Relaxed structures: amorphous Si64Al31Y5 oxynitride with 58% N

A learned potential made each cell by melting and quenching, and DFT then relaxed it at 0 K.

A cell of the glass, with its volume free (Al13N33O25Si26Y2), relaxed in r2SCAN+rVV10:
99
Lattice="10.408 0 0 0 10.408 0 0 0 10.408" pbc="T T T"
O 3.386 10.198 0.025
Si 0.137 2.354 0.131
N 7.926 9.361 0.093
Al 9.628 8.185 0.332
N 6.798 6.582 0.572
Si 4.638 0.601 0.747
N 8.906 1.786 0.779
O 3.875 7.625 0.957
Si 4.699 3.383 1.132
Al 5.635 7.85 1.2
Si 8.543 0.046 1.298
N 6.442 3.377 1.369
N 10.041 9.679 1.409
N 4.009 1.889 1.54
N 0.77 3.103 1.534
Al 1.843 4.735 1.578
Si 7.804 6.68 1.907
N 9.49 7.045 1.883
O 5.109 9.744 1.893
N 3.689 4.44 2.129
Al 9.684 2.45 2.475
Si 7.152 3.848 2.836
N 8.128 5.27 2.9
N 6.787 7.74 2.925
Si 0.237 9.927 2.894
Y 2.348 1.835 3.043
O 1.889 9.637 3.042
N 7.891 0.091 3.098
O 0.158 1.133 3.229
N 1 5.29 3.219
Si 9.827 5.982 3.189
Si 4.62 9.661 3.471
N 8.278 2.785 3.572
Si 4.15 4.589 3.767
O 3.929 8.232 3.755
Si 7.16 9.133 3.886
O 3.867 0.588 3.973
N 5.847 4.363 4.047
N 10.384 9.019 4.33
Si 7.726 1.391 4.376
Si 1.93 4.958 4.63
N 2.982 3.48 4.692
N 3.435 5.883 4.71
Si 1.652 9.223 4.68
N 5.807 9.752 4.673
Y 7.142 6.223 4.862
N 9.453 6.445 4.861
N 6.248 1.914 5.128
O 1.679 0.344 5.221
Si 3.765 7.492 5.223
Si 9.484 8.094 5.344
N 7.831 8.485 5.422
Al 4.882 0.8 5.457
Si 6.119 3.496 5.58
O 8.503 0.978 5.803
N 2.323 8.181 5.839
O 0.935 4.764 5.881
O 7.497 4.245 6.139
N 5.147 7.682 6.333
Si 3.454 3.165 6.481
Al 10.277 6.002 6.54
N 3.561 1.448 6.647
Si 1.94 0.935 6.681
Si 6.696 8.591 6.742
N 4.984 3.849 6.756
O 10.186 7.853 6.817
O 0.77 1.999 6.911
Si 8.096 0.91 7.411
Al 0.738 3.601 7.505
O 2.504 3.811 7.625
Al 1.451 8.196 7.631
Si 8.04 3.971 7.716
N 9.541 4.774 7.685
O 1.524 10.096 7.726
N 6.877 10.057 7.69
O 7.102 7.371 7.832
O 1.27 6.278 7.984
Al 4.738 7.476 8.138
O 9.395 0.27 8.163
N 7.749 2.394 8.294
Al 5.141 4.354 8.515
O 4.155 5.834 8.645
O 6.94 4.863 8.654
N 2.931 7.916 8.798
Si 0.342 10.307 8.907
Si 2.56 6.228 9.137
Al 7.522 6.484 9.328
O 0.195 3.488 9.366
Al 0.07 5.394 9.36
O 0.359 8.753 9.365
N 5.362 8.599 9.532
Si 6.601 9.807 9.459
O 9.254 6.628 9.676
O 0.864 1.054 9.889
O 4.636 3.567 9.927
Si 3.71 8.652 10.124
N 6.035 0.842 10.214
Al 7.198 2.291 10.348
N 1.66 5.593 10.377

A cell of the glass, with its volume free (Al13N35O24Si27Y2), relaxed in r2SCAN+rVV10:
101
Lattice="10.4812 0 0 0 10.4812 0 0 0 10.4812" pbc="T T T"
N 2.819 7.263 0.047
N 8.497 0.581 0.098
Y 10.469 1.579 0.206
O 9.764 8.399 0.198
N 9.811 3.64 0.312
N 5.612 7.326 0.28
N 3.559 10.144 0.328
Al 1.964 5.589 0.39
Si 2.393 8.873 0.45
O 5.793 4.606 0.602
Si 5.977 2.894 0.69
O 8.175 5.955 0.877
N 6.131 10.27 1.2
N 4.621 2.059 1.259
Si 3.001 2.613 1.291
O 0.326 6.105 1.265
Si 5.748 8.604 1.43
Si 7.576 0.694 1.527
Al 9.428 4.882 1.484
Si 10.423 7.686 1.521
Si 4.549 0.33 1.588
N 2.56 4.238 1.571
Al 6.529 6.042 1.619
N 7.235 2.447 1.791
N 1.524 8.422 1.932
O 0.356 0.552 1.969
O 6.953 7.824 2.252
N 4.393 9.061 2.56
N 2.725 1.546 2.72
O 8.161 10.474 2.857
Al 3.096 7.745 3.04
N 9.684 8.089 2.988
O 9.081 4.144 3.128
Si 7.428 3.541 3.181
Si 2.86 4.71 3.229
N 6.546 4.975 3.159
Si 1.142 1.066 3.251
N 3.801 6.149 3.327
Al 8.003 8.804 3.326
Si 0.676 8.769 3.482
O 0.419 2.253 3.993
N 5.167 0.934 4.055
Si 3.776 1.986 4.065
N 3.98 3.66 4.058
N 1.388 4.955 4.129
N 1.289 10.159 4.225
Al 10.428 3.82 4.319
Al 5.093 5.169 4.259
Al 5.057 9.563 4.283
N 1.683 7.777 4.52
O 7.271 2.673 4.558
O 6.649 8.729 4.574
Si 6.306 1.512 5.219
Si 1.427 6.211 5.275
Si 2.162 9.28 5.418
O 2.998 1.51 5.479
N 3.826 9.011 5.556
O 9.172 9.047 5.71
O 7.196 0.357 5.909
O 9.565 3.571 6.042
O 7.752 5.472 6.024
N 0.006 6.093 6.146
Al 7.442 9.122 6.108
N 5.033 5.871 6.225
O 10.134 1.021 6.284
N 5.421 2.114 6.579
Si 9.218 5.162 6.64
N 2.512 6.29 6.75
Al 3.999 7.564 6.659
Si 10.122 9.93 6.659
O 1.205 9.419 6.752
Si 3.748 2.002 6.852
Si 6.587 6.144 6.968
Si 9.709 2.288 7.158
O 7.085 7.736 7.17
Si 3.713 5.11 7.307
N 3.168 3.509 7.358
Al 0.863 6.153 7.859
O 8.286 1.884 7.968
O 3.279 0.912 8.07
Al 6.379 1.782 8.068
N 9.355 5.22 8.314
O 4.348 7.968 8.309
N 9.453 9.865 8.301
N 0.273 2.706 8.387
N 6.709 5.543 8.519
O 6.681 0.093 8.553
O 0.219 7.573 8.582
Al 2.036 3.28 8.769
Si 8.2 0.363 8.987
N 4.16 5.37 9.013
Si 10.231 4.157 9.283
N 1.336 4.942 9.259
Si 0.058 8.979 9.287
N 5.957 2.886 9.439
Si 5.668 4.575 9.364
Y 8.124 6.944 9.379
Si 2.742 0.558 9.583
Si 4.293 7.046 9.641
N 1.421 9.834 9.765
N 2.317 2.11 10.235

A cell of the glass, with its volume free (Al13N35O26Si28Y2), relaxed in r2SCAN+rVV10:
104
Lattice="10.64 0 0 0 10.64 0 0 0 10.64" pbc="T T T"
Si 4.869 3.257 0.038
N 6.217 1.972 0.077
Si 7.916 2.313 0.118
O 0.672 3.394 0.063
Si 5.505 6.194 0.158
O 2.711 9.39 0.243
O 2.243 5.6 0.549
Al 6.78 8.829 0.474
Si 4.265 9.462 0.718
Si 9.223 0.323 0.81
Y 2.053 1.333 0.85
O 8.133 9.75 0.91
N 4.262 0.47 0.986
N 0.785 7.835 1.01
Si 1.39 4.378 1.174
Si 10.159 6.718 1.218
Si 5.391 1.523 1.638
N 8.681 1.875 1.616
O 4.763 3.071 1.657
N 5.362 8.687 1.738
N 10.624 0.015 1.762
O 5.457 6.074 1.809
N 10.637 5.184 1.851
N 2.234 3.329 2.131
Al 0.003 8.881 2.253
N 9.367 7.623 2.447
Si 5.587 7.39 2.785
O 2.192 0.71 3.015
N 6.06 1.315 3.072
Si 8.921 2.398 3.23
Al 0.456 0.383 3.531
Si 10.628 4.958 3.53
O 7.029 7.36 3.496
Si 2.892 3.837 3.564
O 10.307 3.343 3.744
O 4.644 4.254 3.801
Al 5.955 2.912 3.929
N 7.705 3.423 3.866
Si 8.61 7.292 3.9
O 0.472 9.163 3.993
N 1.658 5.147 4.075
O 9.598 1.175 4.171
O 4.608 7.227 4.152
N 9.284 5.744 4.347
Al 5.799 0.338 4.515
Si 2.893 0.783 4.524
N 3.075 2.548 4.758
N 4.135 10.28 4.813
Al 4.979 5.606 4.923
Si 8.114 4.613 4.995
O 7.219 10.195 5.004
O 8.745 8.185 5.321
N 1.41 0.365 5.355
O 5.88 1.904 5.505
Si 1.991 6.055 5.515
Si 1.226 9.29 5.455
N 6.717 5.427 5.568
Al 4.288 8.572 5.621
N 2.222 7.84 5.711
N 3.47 5.246 5.914
Y 0.03 2.285 5.964
Si 7.582 9.12 6.122
Si 3.337 3.536 6.182
O 9.048 3.983 6.24
N 6.197 8.136 6.437
N 0.81 5.708 6.684
Si 6.696 6.524 6.924
Si 5.809 1.919 7.145
N 1.945 3.124 7.132
Al 9.701 5.391 7.152
O 0.889 9.241 7.164
N 4.625 3.201 7.309
O 9.926 0.755 7.547
N 3.89 8.766 7.46
Si 2.364 8.207 7.571
O 7.384 1.918 7.697
N 7.621 9.828 7.734
O 5.474 6.094 7.833
N 8.224 6.354 7.821
Si 1.452 4.613 7.861
N 4.962 0.683 7.964
Al 5.549 9.446 7.965
Al 3.163 1.942 8.201
Si 8.334 0.648 8.265
Si 0.549 10.536 8.304
O 1.894 0.752 8.384
Al 4.568 4.76 8.362
O 10.519 4.369 8.467
N 2.801 5.142 8.701
N 1.821 7.603 9.085
Si 8.195 6.594 9.485
N 0.193 9.853 9.746
Al 4.966 0.852 9.817
Si 2.741 6.357 9.847
N 8.708 1.05 9.897
N 3.672 2.347 9.893
O 5.451 9.601 9.966
Al 9.911 4.351 10.146
N 5.35 4.692 10.06
O 8.286 3.782 10.241
N 9.557 6.208 10.327
O 4.165 7.043 10.316
N 6.88 7.155 10.338
Si 1.26 8.698 10.311

A cell of the glass, with its volume free (Al13N35O24Si27Y2), relaxed in r2SCAN+rVV10:
101
Lattice="10.465 0 0 0 10.465 0 0 0 10.465" pbc="T T T"
O 1.017 1.587 0.033
Si 10.119 2.599 0.044
Si 8.35 7.03 0.121
Si 0.02 5.598 0.233
Si 2.927 6.438 0.288
Si 5.684 5.295 0.457
O 3.481 7.946 0.527
N 3.246 0.189 0.642
N 6.738 6.712 0.623
N 5.921 1.567 0.77
N 0.211 4.021 0.789
O 9.084 1.746 1.016
Si 1.616 0.471 1.135
N 0.557 9.546 1.148
N 9.579 6.604 1.274
Si 4.794 0.459 1.436
Al 9.136 9.782 1.365
O 2.813 5.574 1.671
O 5.465 9.493 1.725
N 5.114 4.276 1.907
Al 6.378 8.076 1.881
Si 5.712 2.604 2.136
Al 0.816 3.829 2.548
N 8.125 8.473 2.542
Si 8.633 1.975 2.603
Si 3.571 4.564 2.698
N 4.552 1.484 2.816
Si 9.3 7.14 2.828
Al 1.282 9.068 2.815
N 1.639 0.629 2.852
O 7.184 2.673 2.854
N 8.912 0.368 3.023
N 2.52 3.226 2.978
O 2.606 8.056 2.985
O 5.614 7.046 3.198
Si 2.965 1.608 3.433
N 9.733 3.047 3.361
N 8.306 5.969 3.619
N 0.469 5.282 3.695
N 10.312 8.241 3.703
Al 3.881 7.369 3.86
Si 8.923 9.418 3.98
Si 9.364 4.626 4.055
Si 6.865 6.67 4.247
N 3.502 5.495 4.269
Y 0.119 1.249 4.884
Si 1.72 5.556 4.851
N 2.959 0.989 5.047
O 7.037 8.033 5.088
O 4.112 8.517 5.104
O 6.327 5.47 5.306
O 8.726 4.233 5.484
N 9.592 9.826 5.481
Al 4.705 4.564 5.648
O 1.363 6.909 5.648
Al 0.367 8.431 5.639
N 5.296 2.798 5.653
O 1.775 4.23 5.827
Si 3.424 9.798 5.764
Si 4.182 1.635 6.116
Si 7.67 5.088 6.395
N 1.886 9.401 6.492
O 8.244 1.709 6.62
N 4.628 0.094 6.711
N 0.355 2.271 6.936
Al 6.709 2.5 6.856
N 8.307 6.569 6.868
Al 6.997 7.877 6.872
Si 0.932 3.841 7.167
O 3.247 2.279 7.338
N 4.146 4.856 7.354
O 10.43 5.101 7.388
N 7.091 4.13 7.577
O 5.592 7.14 7.608
Si 9.385 1.75 7.772
Si 9.657 6.425 7.84
Si 1.809 8.271 7.797
N 7.415 9.327 7.846
N 0.011 7.943 7.86
O 2.981 7.174 7.954
Al 5.838 10.264 8.081
Y 1.679 0.84 8.25
Si 4.365 6.307 8.192
O 6.188 1.571 8.334
Si 3.444 3.64 8.277
N 9.887 0.287 8.482
O 1.841 3.87 8.547
Si 8.943 9.391 8.502
N 9.246 2.873 9.097
Al 8.063 4.257 9.073
N 1.975 9.229 9.214
O 4.83 9.548 9.311
N 9.093 5.852 9.457
O 4.12 3.061 9.596
Al 5.739 2.501 9.747
N 4.327 5.804 9.908
N 8.956 8.658 10.142
Si 3.468 9.288 10.09
O 6.648 4.103 10.212
N 1.306 6.592 10.227
Al 0.571 8.364 10.177

A cell of the glass, with its volume free (Al13N33O25Si26Y2), relaxed in r2SCAN+rVV10:
99
Lattice="10.3188 0 0 0 10.3188 0 0 0 10.3188" pbc="T T T"
N 4.732 2.599 0.048
Al 1.006 4.367 0.086
N 8.702 5.891 0.103
Si 3.073 6.212 0.144
Al 1.268 1.099 0.218
N 3.538 7.893 0.254
O 2.216 3.124 0.401
Si 6.975 6.211 0.544
O 1.515 6.068 0.634
Y 9.494 8.337 0.73
N 3.043 0.363 0.796
Si 2.33 9.047 0.777
N 6.646 4.451 0.92
Si 3.679 3.454 1.053
N 3.922 5.218 1.276
O 7.195 0.792 1.403
N 10.184 3.857 1.423
Si 9.247 5.175 1.672
N 7.095 7.322 1.772
N 1.032 1.191 2.208
N 1.399 8.619 2.195
Si 2.814 1.071 2.392
N 3.655 2.566 2.546
N 9.147 9.582 2.493
Si 6.711 4.162 2.613
O 9.94 6.458 2.735
Al 7.615 0.097 2.923
Al 0.197 2.774 2.858
Si 4.22 5.787 2.897
Si 0.385 9.931 2.922
N 8.154 4.932 2.982
N 6.543 2.6 3.298
Al 1.299 7.101 3.281
Si 6.517 7.769 3.266
O 6.123 9.414 3.292
N 5.307 4.645 3.46
O 4.929 7.213 3.479
N 3.147 0.028 3.688
Si 4.799 3.007 3.789
N 2.747 5.917 3.769
Si 8.724 6.151 4.014
N 9.281 2.381 4.215
O 0.999 3.846 4.193
Al 4.857 10.291 4.258
Si 7.594 2.314 4.594
N 7.657 7.352 4.563
N 0.504 10.154 4.628
Si 2.301 4.611 4.781
N 7.575 0.585 4.898
O 4.885 1.716 4.896
O 3.584 3.624 4.947
O 0.989 7.433 4.937
Si 2.11 0.102 5.087
O 9.436 5.498 5.298
Al 9.474 0.815 5.367
Al 9.802 3.787 5.355
O 2.222 1.507 5.842
Y 3.73 7.183 5.814
O 7.614 3.264 5.946
N 5.054 9.61 5.919
Al 3.7 2.262 6.192
O 2.154 5.126 6.332
N 2.527 9.253 6.277
Si 6.602 10.307 6.309
Al 8.194 7.569 6.439
Al 0.994 8.246 6.453
O 0.263 3.14 6.739
N 5.121 5.877 6.976
N 7.424 9.099 7.099
O 6.304 1.323 7.179
O 9.747 8.485 7.209
Si 3.891 9.676 7.213
N 9.316 0.915 7.251
O 3.879 3.241 7.535
Al 7.149 2.785 7.64
O 1.802 7.192 7.588
N 8.07 6.14 7.685
Si 1.773 5.624 7.897
Si 8.777 9.731 7.938
Si 9.962 2.331 7.973
Si 4.449 4.635 7.985
O 3.707 0.655 8.15
Si 6.425 5.948 8.08
O 4.317 8.357 8.087
O 8.715 3.519 8.419
N 6.12 4.216 8.576
N 0.434 5.051 8.727
Si 9.079 5.221 8.74
N 3.163 5.346 8.942
O 0.451 2.022 9.316
O 7.093 1.966 9.516
N 6.037 6.853 9.547
Si 5.019 8.294 9.6
N 8.507 9.791 9.604
Al 4.341 0.87 9.817
N 5.639 9.854 9.907
Si 6.206 3.292 10.073
O 1.04 9.573 10.146
Si 7.15 0.327 10.191

A cell of the glass, with its volume free (Al13N34O25Si26Y3), relaxed in r2SCAN+rVV10:
101
Lattice="10.4242 0 0 0 10.4242 0 0 0 10.4242" pbc="T T T"
Si 1.3 9.589 0.049
O 4.801 8.899 0.13
Al 10.039 4.772 0.164
O 2.811 2.059 0.538
Si 2.459 5.362 0.537
N 6.256 4.979 0.637
O 0.205 0.215 0.747
Al 7.566 6.256 0.793
N 0.047 3.004 0.945
Si 8.895 2.203 1.001
N 3.28 6.728 0.992
N 5.882 1.617 1.191
Si 9.165 9.919 1.175
O 2.359 9.313 1.262
Al 6.051 3.468 1.632
N 9.153 5.575 1.646
O 6.887 7.451 1.819
N 8.471 0.835 1.948
O 7.944 3.279 1.902
Al 3.768 2.073 2.038
N 1.834 4.822 2.014
O 9.542 8.613 1.971
Si 1.026 3.396 2.365
Si 6.818 0.858 2.468
Si 3.296 9.356 2.722
N 4.608 3.64 2.78
Si 8.81 4.408 2.838
O 1.996 2.194 2.938
O 6.57 9.721 2.897
N 4.025 0.476 2.963
Y 0.082 7.033 2.997
Si 6.071 8.136 3.009
Y 3.689 5.92 3.053
N 4.386 8.118 3.067
N 10.225 3.737 3.535
N 6.459 1.755 3.945
N 2.107 9.454 4.002
N 7.732 4.646 4.131
Al 2.062 0.96 4.299
Si 4.957 0.873 4.359
N 6.377 7.112 4.495
Al 4.405 3.43 4.587
N 1.807 6.665 4.626
Si 7.274 3.037 4.831
N 9.221 7.175 4.897
O 3.731 1.858 5.004
O 3.199 4.577 4.959
Si 7.87 6.18 5.085
N 0.516 1.462 5.184
Si 10.296 3.088 5.155
Si 2.037 8.251 5.229
N 8.6 9.906 5.513
N 8.676 2.474 5.601
N 5.36 10.296 5.617
O 5.91 3.577 5.686
Si 1.905 5.274 5.66
Si 5.405 7.463 5.844
Si 9.456 0.907 5.899
Si 9.507 8.478 6
N 0.644 4.225 6.152
N 3.701 8.097 6.153
N 0.773 8.748 6.303
Al 6.989 9.864 6.441
O 5.004 6.031 6.596
Si 4.175 9.687 6.628
O 2.729 0.159 6.761
N 7.824 5.616 6.76
O 6.256 8.317 6.922
Al 6.209 4.776 6.997
O 2.407 5.54 7.26
Al 1.018 10.162 7.439
N 9.889 0.695 7.595
O 8.879 8.375 7.591
Al 3.661 6.746 7.667
O 0.048 6.426 7.832
O 7.192 0.467 7.941
Al 0.847 4.562 8.026
Si 8.837 5.854 8.133
O 4.565 9.931 8.199
Al 3.238 0.613 8.432
O 5.825 4.2 8.526
Si 8.632 0.644 8.73
O 4.079 2.067 8.709
O 9.476 4.449 8.82
O 1.551 3.024 8.896
N 2.672 7.746 8.893
Si 1.11 7.073 9.045
N 1.662 0.248 9.193
O 4.865 6.59 9.171
Si 8.996 8.276 9.24
N 8.32 6.739 9.538
Si 3.087 2.939 9.629
N 8.948 1.908 9.772
Si 5.228 5.029 9.764
N 0.256 8.353 9.763
Y 5.953 0.077 9.891
Al 0.519 1.777 9.865
N 1.136 5.558 9.87
N 8.358 9.702 9.982
N 3.631 4.436 10.053
Si 3.887 7.645 10.172
